Relaxed crystal structures

LaPd3B2 (P6/mmm), relaxed in r2SCAN:
{"group": "P6/mmm", "cell": {"a": 5.605, "c": 3.197}, "sites": [["La", "1a", 0, 0, 0], ["B", "2c", "1/3", "2/3", 0], ["Pd", "3g", 0.5, 0, 0.5]]}
